Relaxed structures: monolayer ZrSe3 on Ga(010)

The learned potential PET-MAD placed the sheet on the contact. DFT then relaxed the sheet and the contact's outer planes.

The sheet on a slab of the contact (Ga72Se36Zr12), relaxed in r2SCAN+rVV10:
120
Lattice="7.5221 5.4483 0 -7.5221 10.8965 0 0 0 31.7884" pbc="T T F"
Ga 1.881 1.362 6.947
Ga -0.614 2.28 6.947
Ga 5.642 4.086 6.947
Ga -0.627 4.994 6.947
Ga 3.147 5.004 6.947
Ga -3.121 5.912 6.947
Ga 3.134 7.718 6.947
Ga -3.134 8.626 6.947
Ga 0.64 8.636 6.947
Ga -5.628 9.544 6.947
Ga 0.627 11.351 6.947
Ga -1.867 12.268 6.947
Ga 0 0 8.497
Ga 3.761 2.724 8.497
Ga -2.507 3.632 8.497
Ga 1.267 3.642 8.497
Ga 1.254 6.356 8.497
Ga 5.028 6.366 8.497
Ga -5.015 7.264 8.497
Ga -1.24 7.274 8.497
Ga -1.254 9.989 8.497
Ga 2.521 9.998 8.497
Ga -3.748 10.906 8.497
Ga 0.013 13.63 8.497
Ga 0.64 0.464 10.902
Ga 0.627 3.178 10.902
Ga 4.401 3.188 10.902
Ga -1.867 4.096 10.902
Ga 4.388 5.902 10.902
Ga -1.881 6.81 10.902
Ga 1.894 6.82 10.902
Ga -4.375 7.728 10.902
Ga 1.881 9.534 10.902
Ga -4.388 10.443 10.902
Ga -0.614 10.452 10.902
Ga -0.627 13.167 10.902
Ga -1.254 1.816 12.346
Ga 2.521 1.826 12.346
Ga 2.507 4.54 12.346
Ga 6.282 4.55 12.346
Ga -3.761 5.448 12.346
Ga 0.013 5.458 12.346
Ga 0 8.172 12.346
Ga 3.774 8.182 12.346
Ga -6.268 9.08 12.346
Ga -2.494 9.09 12.346
Ga -2.507 11.805 12.346
Ga 1.267 11.814 12.346
Ga 1.679 1.256 14.659
Ga -0.559 2.366 14.74
Ga 5.607 4.276 14.739
Ga -0.624 4.963 14.73
Ga 3.173 5.156 14.722
Ga -3.132 5.954 14.729
Ga 3.143 7.746 14.746
Ga -3.196 8.549 14.738
Ga 0.619 8.623 14.746
Ga -5.435 9.654 14.66
Ga 0.588 11.212 14.72
Ga -1.846 12.091 14.741
Ga -3.844 13.539 15.316
Ga 0.081 13.725 15.315
Ga 1.234 6.394 16.034
Ga 2.527 9.978 16.034
Ga -2.495 3.696 16.079
Ga 1.412 3.705 16.122
Ga 5.23 6.498 16.114
Ga -1.265 7.225 16.08
Ga -1.471 9.873 16.114
Ga 2.35 12.662 16.119
Ga -7.397 10.762 16.431
Ga -3.887 11.053 16.434
Se -1.903 4.173 18.534
Se -1.87 6.755 18.533
Se 1.859 6.936 18.522
Se 1.891 9.441 18.521
Se 1.832 4.063 18.587
Se 1.916 12.318 18.584
Se -1.86 12.423 18.564
Se -1.916 14.853 18.564
Se 5.567 6.798 18.657
Se -1.818 9.581 18.656
Se -5.649 9.663 18.673
Se -5.649 12.165 18.673
Zr -0.008 2.705 20.119
Zr -3.766 8.225 20.118
Zr -0.018 8.167 20.161
Zr 3.766 8.211 20.161
Zr -3.769 13.598 20.159
Zr -0.007 13.679 20.159
Se -3.762 5.478 21.137
Se -0.012 5.453 21.138
Se 3.724 5.454 21.147
Se 0.024 10.925 21.146
Se 7.487 5.465 21.177
Se -3.74 10.914 21.176
Se -1.885 2.749 22.116
Se 1.85 2.73 22.125
Se -5.624 8.202 22.124
Se -1.89 8.183 22.116
Se 1.874 8.19 22.118
Se -1.888 13.638 22.142
Zr -1.888 5.466 23.127
Zr 1.862 5.455 23.132
Zr 5.612 5.459 23.142
Zr -5.649 10.914 23.145
Zr -1.865 10.921 23.14
Zr 1.885 10.925 23.131
Se -0.021 1.202 24.749
Se -0.019 4.277 24.745
Se -3.757 6.656 24.745
Se -0.013 6.655 24.736
Se 3.735 6.652 24.744
Se -3.754 9.73 24.748
Se 0.012 9.729 24.743
Se 3.759 9.726 24.736
Se -3.76 12.106 24.748
Se -0.015 15.171 24.749
Se 3.733 4.273 24.755
Se 0.013 12.107 24.754

The sheet on a slab of the contact (Ga96Se36Zr12), relaxed in r2SCAN+rVV10:
144
Lattice="7.5221 5.4483 0 -7.5221 10.8965 0 0 0 35.5639" pbc="T T F"
Ga 0.64 0.464 6.949
Ga 0.627 3.178 6.949
Ga 4.401 3.188 6.949
Ga -1.867 4.096 6.949
Ga 4.388 5.902 6.949
Ga -1.881 6.81 6.949
Ga 1.894 6.82 6.949
Ga -4.375 7.728 6.949
Ga 1.881 9.534 6.949
Ga -4.388 10.443 6.949
Ga -0.614 10.452 6.949
Ga -0.627 13.167 6.949
Ga -1.254 1.816 8.517
Ga 2.521 1.826 8.517
Ga 2.507 4.54 8.517
Ga 6.282 4.55 8.517
Ga -3.761 5.448 8.517
Ga 0.013 5.458 8.517
Ga 0 8.172 8.517
Ga 3.774 8.182 8.517
Ga -6.268 9.08 8.517
Ga -2.494 9.09 8.517
Ga -2.507 11.805 8.517
Ga 1.267 11.814 8.517
Ga 1.881 1.362 10.921
Ga -0.614 2.28 10.921
Ga 5.642 4.086 10.921
Ga -0.627 4.994 10.921
Ga 3.147 5.004 10.921
Ga -3.121 5.912 10.921
Ga 3.134 7.718 10.921
Ga -3.134 8.626 10.921
Ga 0.64 8.636 10.921
Ga -5.628 9.544 10.921
Ga 0.627 11.351 10.921
Ga -1.867 12.268 10.921
Ga 0 0 12.366
Ga 3.761 2.724 12.366
Ga -2.507 3.632 12.366
Ga 1.267 3.642 12.366
Ga 1.254 6.356 12.366
Ga 5.028 6.366 12.366
Ga -5.015 7.264 12.366
Ga -1.24 7.274 12.366
Ga -1.254 9.989 12.366
Ga 2.521 9.998 12.366
Ga -3.748 10.906 12.366
Ga 0.013 13.63 12.366
Ga 0.64 0.464 14.745
Ga 0.627 3.178 14.745
Ga 4.401 3.188 14.745
Ga -1.867 4.096 14.745
Ga 4.388 5.902 14.745
Ga -1.881 6.81 14.745
Ga 1.894 6.82 14.745
Ga -4.375 7.728 14.745
Ga 1.881 9.534 14.745
Ga -4.388 10.443 14.745
Ga -0.614 10.452 14.745
Ga -0.627 13.167 14.745
Ga -1.254 1.816 16.141
Ga 2.521 1.826 16.141
Ga 2.507 4.54 16.141
Ga 6.282 4.55 16.141
Ga -3.761 5.448 16.141
Ga 0.013 5.458 16.141
Ga 0 8.172 16.141
Ga 3.774 8.182 16.141
Ga -6.268 9.08 16.141
Ga -2.494 9.09 16.141
Ga -2.507 11.805 16.141
Ga 1.267 11.814 16.141
Ga -0.617 2.325 18.511
Ga 5.645 4.104 18.53
Ga -0.705 4.922 18.514
Ga 3.133 4.999 18.531
Ga -2.94 6.026 18.455
Ga 3.088 7.588 18.504
Ga -3.331 8.509 18.453
Ga 0.663 8.464 18.527
Ga -5.555 9.632 18.513
Ga 0.595 11.528 18.524
Ga -5.643 12.229 18.514
Ga -1.831 12.411 18.504
Ga -1.332 9.893 19.072
Ga 2.58 10.101 19.102
Ga 0.008 0.047 19.827
Ga 3.739 2.758 19.785
Ga 1.249 3.612 19.833
Ga 5.043 6.349 19.782
Ga 1.019 6.243 19.864
Ga 4.85 9.029 19.865
Ga -3.59 10.972 19.867
Ga 0.238 13.759 19.855
Ga -4.889 7.12 20.245
Ga -1.381 7.431 20.237
Se 0.612 0.535 22.268
Se 0.65 3.129 22.27
Se 4.371 3.305 22.253
Se 4.414 5.82 22.252
Se 4.439 8.693 22.326
Se 0.663 8.797 22.317
Se 0.601 11.227 22.323
Se -3.176 11.324 22.326
Se -3.128 6.033 22.435
Se 0.705 5.966 22.399
Se -3.13 8.539 22.434
Se 0.558 14.068 22.397
Zr 2.504 4.542 23.899
Zr -1.24 4.599 23.867
Zr 6.279 4.582 23.903
Zr -5.017 9.973 23.87
Zr -1.249 9.969 23.915
Zr 2.513 10.05 23.915
Se 2.506 1.825 24.878
Se -1.242 1.851 24.878
Se -1.218 7.287 24.927
Se 2.546 7.299 24.891
Se -1.283 12.724 24.892
Se 2.481 12.735 24.927
Se -3.1 4.574 25.871
Se 0.634 4.556 25.857
Se 4.39 4.563 25.859
Se -6.894 10.017 25.859
Se -3.157 10 25.872
Se 0.631 10.011 25.894
Zr 0.632 1.839 26.871
Zr -3.13 7.287 26.896
Zr 0.658 7.294 26.892
Zr 4.406 7.299 26.878
Zr -3.144 12.724 26.878
Zr 0.607 12.729 26.893
Se -1.234 3.032 28.487
Se 2.505 3.032 28.476
Se -1.232 6.1 28.495
Se 2.535 6.098 28.486
Se 6.28 6.097 28.478
Se -5.026 8.476 28.494
Se -1.24 8.481 28.495
Se 2.537 8.486 28.498
Se -5.025 11.541 28.486
Se -1.274 11.54 28.501
Se 2.503 11.54 28.495
Se -1.272 13.924 28.487
